Relaxed structures: BiAlB2O6

In BiAlB2O6, one Al atom in 4 was replaced by Zn, Ge or Cd. All runs used one cell of 40 atoms, in which the atoms and the lattice relaxed.

BiAlB2O6 (C2), relaxed in r2SCAN (doubtful: it relaxed to a cell whose proportions differ from the given one's by over 8%):
{"group": "C2", "cell": {"a": 7.513, "b": 5.428, "c": 6.886, "beta": 105.91}, "sites": [["Al", "2b", 0, 0.7599, 0.5], ["B", "4c", 0.2475, 0.6055, 0.2808], ["Bi", "2a", 0, 0.026, 0], ["O", "4c", 0.1011, 0.9512, 0.7103], ["O", "4c", 0.1575, 0.5802, 0.4231], ["O", "4c", 0.206, 0.7596, 0.1168]]}

BiAlB2O6 (C2), relaxed in HSE06:
{"group": "C2", "cell": {"a": 7.276, "b": 5.86, "c": 7.001, "beta": 105.64}, "sites": [["Al", "2b", 0, 0.7773, 0.5], ["B", "4c", 0.2496, 0.6069, 0.2811], ["Bi", "2a", 0, 0.9888, 0], ["O", "4c", 0.1043, 0.9491, 0.71], ["O", "4c", 0.1659, 0.6116, 0.4291], ["O", "4c", 0.2074, 0.7388, 0.1132]]}

Zn substituting for Al in BiAlB2O6 (C2), 1 in 4, spin-polarized, relaxed in PBEsol:
{"group": "C2", "cell": {"a": 14.121, "b": 11.888, "c": 8.551, "beta": 126.25}, "sites": [["Al", "2b", 0, 0.6339, 0.5], ["Al", "4c", 0.246, 0.3876, 0.9931], ["B", "4c", 0.0089, 0.3053, 0.7476], ["B", "4c", 0.0192, 0.8013, 0.7511], ["B", "4c", 0.2346, 0.5477, 0.7448], ["B", "4c", 0.2415, 0.0613, 0.7714], ["Bi", "2a", 0, 0.499, 0], ["Bi", "2a", 0, 0.9918, 0], ["Bi", "4c", 0.2481, 0.7449, 0.5005], ["O", "4c", 0.0454, 0.8674, 0.2111], ["O", "4c", 0.0482, 0.7177, 0.3877], ["O", "4c", 0.0542, 0.3757, 0.2159], ["O", "4c", 0.0629, 0.224, 0.3921], ["O", "4c", 0.1196, 0.5519, 0.6669], ["O", "4c", 0.1244, 0.3068, 0.8291], ["O", "4c", 0.129, 0.0657, 0.7085], ["O", "4c", 0.1345, 0.8082, 0.8291], ["O", "4c", 0.1917, 0.476, 0.0933], ["O", "4c", 0.1973, 0.9654, 0.1132], ["O", "4c", 0.1991, 0.6276, 0.2752], ["O", "4c", 0.2025, 0.1134, 0.2962], ["Zn", "2b", 0, 0.1372, 0.5]]}

Zn substituting for Al in BiAlB2O6 (C2), 1 in 4, spin-polarized, relaxed in r2SCAN:
{"group": "C2", "cell": {"a": 13.888, "b": 11.347, "c": 8.504, "beta": 124.02}, "sites": [["Al", "2b", 0, 0.6239, 0.5], ["Al", "4c", 0.2451, 0.3813, 0.9933], ["B", "4c", 0.0094, 0.3078, 0.7502], ["B", "4c", 0.023, 0.7982, 0.7541], ["B", "4c", 0.2329, 0.543, 0.7389], ["B", "4c", 0.2392, 0.0637, 0.7719], ["Bi", "2a", 0, 0.5143, 0], ["Bi", "2a", 0, 0.9999, 0], ["Bi", "4c", 0.2475, 0.7554, 0.5009], ["O", "4c", 0.0391, 0.8717, 0.2059], ["O", "4c", 0.0461, 0.7141, 0.3844], ["O", "4c", 0.0506, 0.3869, 0.2122], ["O", "4c", 0.0645, 0.2304, 0.3964], ["O", "4c", 0.118, 0.5385, 0.6577], ["O", "4c", 0.1248, 0.2971, 0.84], ["O", "4c", 0.1252, 0.0565, 0.7003], ["O", "4c", 0.1384, 0.7988, 0.8328], ["O", "4c", 0.191, 0.4809, 0.089], ["O", "4c", 0.1971, 0.9632, 0.1144], ["O", "4c", 0.2052, 0.6405, 0.2747], ["O", "4c", 0.2069, 0.1152, 0.3061], ["Zn", "2b", 0, 0.1329, 0.5]]}

Zn substituting for Al in BiAlB2O6 (C2), 1 in 4, spin-polarized, relaxed in PBE0:
{"group": "C2", "cell": {"a": 14.12, "b": 11.913, "c": 8.595, "beta": 126.06}, "sites": [["Al", "2b", 0, 0.6352, 0.5], ["Al", "4c", 0.2454, 0.3881, 0.9919], ["B", "4c", 0.0091, 0.3057, 0.7494], ["B", "4c", 0.0209, 0.8008, 0.7535], ["B", "4c", 0.2334, 0.5475, 0.7429], ["B", "4c", 0.2408, 0.0603, 0.7704], ["Bi", "2a", 0, 0.4969, 0], ["Bi", "2a", 0, 0.9883, 0], ["Bi", "4c", 0.2493, 0.7419, 0.5021], ["O", "4c", 0.0424, 0.8659, 0.2061], ["O", "4c", 0.0457, 0.7191, 0.3857], ["O", "4c", 0.0522, 0.3749, 0.2107], ["O", "4c", 0.0622, 0.226, 0.3908], ["O", "4c", 0.119, 0.5533, 0.6633], ["O", "4c", 0.1241, 0.308, 0.8309], ["O", "4c", 0.1282, 0.0663, 0.7064], ["O", "4c", 0.1358, 0.8092, 0.8332], ["O", "4c", 0.1933, 0.477, 0.0944], ["O", "4c", 0.1994, 0.9668, 0.1146], ["O", "4c", 0.2033, 0.6261, 0.2813], ["O", "4c", 0.2043, 0.1119, 0.2999], ["Zn", "2b", 0, 0.1396, 0.5]]}

Zn substituting for Al in BiAlB2O6 (C2), 1 in 4, spin-polarized, relaxed in HSE06:
{"group": "C2", "cell": {"a": 14.128, "b": 11.931, "c": 8.6, "beta": 126.12}, "sites": [["Al", "2b", 0, 0.6354, 0.5], ["Al", "4c", 0.2454, 0.3883, 0.9918], ["B", "4c", 0.009, 0.3057, 0.7493], ["B", "4c", 0.0209, 0.8009, 0.7536], ["B", "4c", 0.2335, 0.5476, 0.7429], ["B", "4c", 0.2409, 0.0603, 0.7705], ["Bi", "2a", 0, 0.4965, 0], ["Bi", "2a", 0, 0.9879, 0], ["Bi", "4c", 0.2492, 0.7414, 0.502], ["O", "4c", 0.0425, 0.8657, 0.2062], ["O", "4c", 0.0456, 0.7192, 0.3856], ["O", "4c", 0.0524, 0.3747, 0.2108], ["O", "4c", 0.0622, 0.2261, 0.3908], ["O", "4c", 0.1191, 0.5537, 0.6633], ["O", "4c", 0.124, 0.3084, 0.8307], ["O", "4c", 0.1284, 0.0664, 0.7067], ["O", "4c", 0.1358, 0.8095, 0.8333], ["O", "4c", 0.1932, 0.477, 0.0943], ["O", "4c", 0.1995, 0.9669, 0.1147], ["O", "4c", 0.203, 0.6257, 0.2812], ["O", "4c", 0.2042, 0.1117, 0.2997], ["Zn", "2b", 0, 0.1397, 0.5]]}

Ge substituting for Al in BiAlB2O6 (C2), 1 in 4, spin-polarized, relaxed in PBEsol:
{"group": "C2", "cell": {"a": 14.011, "b": 11.937, "c": 8.457, "beta": 125.6}, "sites": [["Al", "2b", 0, 0.6299, 0.5], ["Al", "4c", 0.2474, 0.388, 0.003], ["B", "4c", 0.0084, 0.3049, 0.7591], ["B", "4c", 0.0187, 0.8005, 0.7489], ["B", "4c", 0.2308, 0.0624, 0.7499], ["B", "4c", 0.2358, 0.5471, 0.7482], ["Bi", "2a", 0, 0.5083, 0], ["Bi", "2a", 0, 0.991, 0], ["Bi", "4c", 0.2456, 0.7499, 0.5105], ["Ge", "2b", 0, 0.1475, 0.5], ["O", "4c", 0.0464, 0.868, 0.2146], ["O", "4c", 0.0501, 0.7191, 0.3938], ["O", "4c", 0.0589, 0.2267, 0.3997], ["O", "4c", 0.062, 0.3574, 0.2044], ["O", "4c", 0.1121, 0.0595, 0.6726], ["O", "4c", 0.12, 0.5489, 0.6648], ["O", "4c", 0.1239, 0.3092, 0.8393], ["O", "4c", 0.1344, 0.8041, 0.8291], ["O", "4c", 0.1965, 0.9667, 0.1061], ["O", "4c", 0.2003, 0.1139, 0.2912], ["O", "4c", 0.2049, 0.4772, 0.1204], ["O", "4c", 0.211, 0.637, 0.2861]]}

Ge substituting for Al in BiAlB2O6 (C2), 1 in 4, spin-polarized, relaxed in r2SCAN (doubtful: it relaxed to a cell whose proportions differ from the given one's by over 8%):
{"group": "C2", "cell": {"a": 13.837, "b": 11.165, "c": 8.587, "beta": 123.79}, "sites": [["Al", "2b", 0, 0.6238, 0.5], ["Al", "4c", 0.2479, 0.382, 0.0041], ["B", "4c", 0.0106, 0.304, 0.7644], ["B", "4c", 0.0198, 0.7991, 0.7511], ["B", "4c", 0.2292, 0.0631, 0.7473], ["B", "4c", 0.2335, 0.5447, 0.7436], ["Bi", "2a", 0, 0.0026, 0], ["Bi", "2a", 0, 0.5229, 0], ["Bi", "4c", 0.2456, 0.7621, 0.5104], ["Ge", "2b", 0, 0.1436, 0.5], ["O", "4c", 0.042, 0.8733, 0.207], ["O", "4c", 0.0517, 0.7213, 0.398], ["O", "4c", 0.0577, 0.2306, 0.4007], ["O", "4c", 0.0584, 0.3622, 0.1972], ["O", "4c", 0.1103, 0.05, 0.6615], ["O", "4c", 0.1178, 0.5368, 0.6552], ["O", "4c", 0.1263, 0.2977, 0.8502], ["O", "4c", 0.1354, 0.7942, 0.8338], ["O", "4c", 0.1966, 0.9682, 0.1045], ["O", "4c", 0.2047, 0.4799, 0.1169], ["O", "4c", 0.2054, 0.1175, 0.3011], ["O", "4c", 0.2157, 0.6455, 0.2921]]}

Ge substituting for Al in BiAlB2O6 (C2), 1 in 4, spin-polarized, relaxed in PBE0:
{"group": "C2", "cell": {"a": 14.016, "b": 12.03, "c": 8.49, "beta": 125.65}, "sites": [["Al", "2b", 0, 0.6324, 0.5], ["Al", "4c", 0.2473, 0.3897, 0.0031], ["B", "4c", 0.0087, 0.3043, 0.7603], ["B", "4c", 0.0196, 0.8005, 0.7505], ["B", "4c", 0.2295, 0.0621, 0.7486], ["B", "4c", 0.2347, 0.5473, 0.747], ["Bi", "2a", 0, 0.5033, 0], ["Bi", "2a", 0, 0.9869, 0], ["Bi", "4c", 0.2462, 0.7456, 0.5111], ["Ge", "2b", 0, 0.1487, 0.5], ["O", "4c", 0.0443, 0.8661, 0.2101], ["O", "4c", 0.0487, 0.7207, 0.3923], ["O", "4c", 0.0566, 0.2275, 0.3993], ["O", "4c", 0.0617, 0.3527, 0.2017], ["O", "4c", 0.1114, 0.0626, 0.6719], ["O", "4c", 0.1196, 0.5525, 0.6637], ["O", "4c", 0.1236, 0.3124, 0.8409], ["O", "4c", 0.1348, 0.8064, 0.8312], ["O", "4c", 0.1986, 0.968, 0.1079], ["O", "4c", 0.2023, 0.1117, 0.2955], ["O", "4c", 0.2073, 0.4781, 0.1226], ["O", "4c", 0.214, 0.635, 0.2911]]}

Ge substituting for Al in BiAlB2O6 (C2), 1 in 4, spin-polarized, relaxed in HSE06:
{"group": "C2", "cell": {"a": 14.024, "b": 12.047, "c": 8.495, "beta": 125.71}, "sites": [["Al", "2b", 0, 0.6326, 0.5], ["Al", "4c", 0.2473, 0.3899, 0.0031], ["B", "4c", 0.0087, 0.3043, 0.7601], ["B", "4c", 0.0196, 0.8005, 0.7505], ["B", "4c", 0.2295, 0.062, 0.7485], ["B", "4c", 0.2348, 0.5474, 0.7471], ["Bi", "2a", 0, 0.5028, 0], ["Bi", "2a", 0, 0.9865, 0], ["Bi", "4c", 0.2462, 0.7453, 0.5111], ["Ge", "2b", 0, 0.1489, 0.5], ["O", "4c", 0.0444, 0.8659, 0.2102], ["O", "4c", 0.0486, 0.7207, 0.3922], ["O", "4c", 0.0566, 0.2275, 0.3992], ["O", "4c", 0.0617, 0.3526, 0.2019], ["O", "4c", 0.1114, 0.0629, 0.672], ["O", "4c", 0.1196, 0.5528, 0.6638], ["O", "4c", 0.1235, 0.3127, 0.8407], ["O", "4c", 0.1347, 0.8066, 0.8313], ["O", "4c", 0.1986, 0.9681, 0.1079], ["O", "4c", 0.2021, 0.1115, 0.2952], ["O", "4c", 0.2074, 0.4781, 0.1228], ["O", "4c", 0.2138, 0.6346, 0.2911]]}

Cd substituting for Al in BiAlB2O6 (C2), 1 in 4, spin-polarized, relaxed in PBEsol:
{"group": "C2", "cell": {"a": 14.182, "b": 12.234, "c": 8.398, "beta": 126.24}, "sites": [["Al", "2b", 0, 0.6242, 0.5], ["Al", "4c", 0.2384, 0.3884, 0.9797], ["B", "4c", 0.0025, 0.3182, 0.2592], ["B", "4c", 0.0311, 0.7949, 0.7612], ["B", "4c", 0.2346, 0.536, 0.7289], ["B", "4c", 0.2468, 0.0684, 0.7988], ["Bi", "2a", 0, 0.5101, 0], ["Bi", "2a", 0, 0.9807, 0], ["Bi", "4c", 0.2382, 0.7377, 0.4931], ["Cd", "2b", 0, 0.141, 0.5], ["O", "4c", 0.0322, 0.7065, 0.3644], ["O", "4c", 0.0369, 0.8599, 0.2089], ["O", "4c", 0.0614, 0.3918, 0.2234], ["O", "4c", 0.0764, 0.2374, 0.3945], ["O", "4c", 0.112, 0.314, 0.8177], ["O", "4c", 0.1215, 0.5446, 0.656], ["O", "4c", 0.1387, 0.0729, 0.7535], ["O", "4c", 0.1447, 0.8092, 0.8347], ["O", "4c", 0.1853, 0.4827, 0.074], ["O", "4c", 0.1991, 0.6355, 0.2562], ["O", "4c", 0.2001, 0.9529, 0.132], ["O", "4c", 0.2037, 0.0997, 0.3149]]}

Cd substituting for Al in BiAlB2O6 (C2), 1 in 4, spin-polarized, relaxed in r2SCAN:
{"group": "C2", "cell": {"a": 13.856, "b": 11.909, "c": 8.179, "beta": 123.48}, "sites": [["Al", "2b", 0, 0.6136, 0.5], ["Al", "4c", 0.2371, 0.3826, 0.9792], ["B", "4c", 0.0026, 0.3227, 0.2587], ["B", "4c", 0.0363, 0.7909, 0.7638], ["B", "4c", 0.2339, 0.5295, 0.7187], ["B", "4c", 0.2432, 0.0725, 0.8049], ["Bi", "2a", 0, 0.5243, 0], ["Bi", "2a", 0, 0.9858, 0], ["Bi", "4c", 0.2384, 0.7448, 0.4935], ["Cd", "2b", 0, 0.1337, 0.5], ["O", "4c", 0.0275, 0.7001, 0.3552], ["O", "4c", 0.0299, 0.8635, 0.2065], ["O", "4c", 0.0584, 0.4043, 0.2226], ["O", "4c", 0.0782, 0.2463, 0.4021], ["O", "4c", 0.1119, 0.3072, 0.8284], ["O", "4c", 0.1205, 0.5326, 0.6445], ["O", "4c", 0.1332, 0.0666, 0.7559], ["O", "4c", 0.1502, 0.8021, 0.8345], ["O", "4c", 0.1854, 0.4885, 0.0684], ["O", "4c", 0.2001, 0.9477, 0.1388], ["O", "4c", 0.2059, 0.0981, 0.3288], ["O", "4c", 0.2075, 0.6501, 0.2511]]}

Cd substituting for Al in BiAlB2O6 (C2), 1 in 4, spin-polarized, relaxed in PBE0:
{"group": "C2", "cell": {"a": 14.224, "b": 12.23, "c": 8.534, "beta": 126.28}, "sites": [["Al", "2b", 0, 0.6292, 0.5], ["Al", "4c", 0.2384, 0.3894, 0.9792], ["B", "4c", 0.0007, 0.316, 0.2552], ["B", "4c", 0.0312, 0.7961, 0.7629], ["B", "4c", 0.2334, 0.5386, 0.7296], ["B", "4c", 0.2459, 0.0656, 0.795], ["Bi", "2a", 0, 0.5049, 0], ["Bi", "2a", 0, 0.9783, 0], ["Bi", "4c", 0.2419, 0.7344, 0.4962], ["Cd", "2b", 0, 0.1414, 0.5], ["O", "4c", 0.0319, 0.7113, 0.3672], ["O", "4c", 0.0349, 0.8595, 0.2028], ["O", "4c", 0.0583, 0.3871, 0.215], ["O", "4c", 0.0734, 0.236, 0.3898], ["O", "4c", 0.113, 0.3152, 0.8192], ["O", "4c", 0.1206, 0.5494, 0.6535], ["O", "4c", 0.1381, 0.0725, 0.7496], ["O", "4c", 0.1448, 0.8109, 0.8404], ["O", "4c", 0.1869, 0.4821, 0.0764], ["O", "4c", 0.2025, 0.9574, 0.1305], ["O", "4c", 0.2046, 0.6305, 0.268], ["O", "4c", 0.2049, 0.0999, 0.3152]]}

Cd substituting for Al in BiAlB2O6 (C2), 1 in 4, spin-polarized, relaxed in HSE06:
{"group": "C2", "cell": {"a": 14.234, "b": 12.245, "c": 8.543, "beta": 126.34}, "sites": [["Al", "2b", 0, 0.6296, 0.5], ["Al", "4c", 0.2384, 0.3896, 0.979], ["B", "4c", 0.0008, 0.316, 0.2554], ["B", "4c", 0.0312, 0.7962, 0.763], ["B", "4c", 0.2334, 0.5387, 0.7297], ["B", "4c", 0.246, 0.0655, 0.795], ["Bi", "2a", 0, 0.5044, 0], ["Bi", "2a", 0, 0.978, 0], ["Bi", "4c", 0.2418, 0.734, 0.496], ["Cd", "2b", 0, 0.1415, 0.5], ["O", "4c", 0.0319, 0.7115, 0.3672], ["O", "4c", 0.035, 0.8594, 0.2027], ["O", "4c", 0.0585, 0.3867, 0.2151], ["O", "4c", 0.0734, 0.2359, 0.3898], ["O", "4c", 0.1128, 0.3155, 0.8188], ["O", "4c", 0.1206, 0.5498, 0.6535], ["O", "4c", 0.1384, 0.0726, 0.7497], ["O", "4c", 0.1448, 0.8112, 0.8407], ["O", "4c", 0.1868, 0.482, 0.0762], ["O", "4c", 0.2026, 0.9576, 0.1305], ["O", "4c", 0.2043, 0.63, 0.268], ["O", "4c", 0.2048, 0.0998, 0.315]]}
